Relaxed structures from a DFT study of gaseous RuF3(OH); name: trifluoro(hydroxo)ruthenium

They can include metastable forms and fragments. An ion may have rearranged or come apart. Learned potentials proposed many of the starting structures.

The neutral form of RuF3(OH) (3 F, 1 H, 1 O and 1 Ru atoms, quintet), relaxed in ωB97X-D3(BJ):
6
pbc="F F F"
Ru -0.245 0.229 0.249
F -1.243 1.455 -0.683
F -1.255 0.474 1.788
F 1.049 -0.702 1.194
O 0.496 -0.402 -1.339
H 1.198 -1.055 -1.209

The cation of RuF3(OH) (3 F, 1 H, 1 O and 1 Ru atoms, charge +1, doublet), relaxed in ωB97X-D3(BJ):
6
pbc="F F F"
Ru 0.155 0.519 0.045
F -1.064 1.662 -0.482
F -0.785 -0.39 1.28
F 1.664 0.728 0.908
O 0.242 -0.858 -1.051
H -0.212 -1.66 -0.701

The anion of RuF3(OH) (3 F, 1 H, 1 O and 1 Ru atoms, charge -1, quartet), relaxed in ωB97X-D3(BJ):
6
pbc="F F F"
Ru -0.316 0.178 0.197
F -1.41 1.256 -0.908
F -1.408 0.577 1.72
F 0.827 -0.926 1.264
O 0.806 -0.25 -1.297
H 1.5 -0.835 -0.976
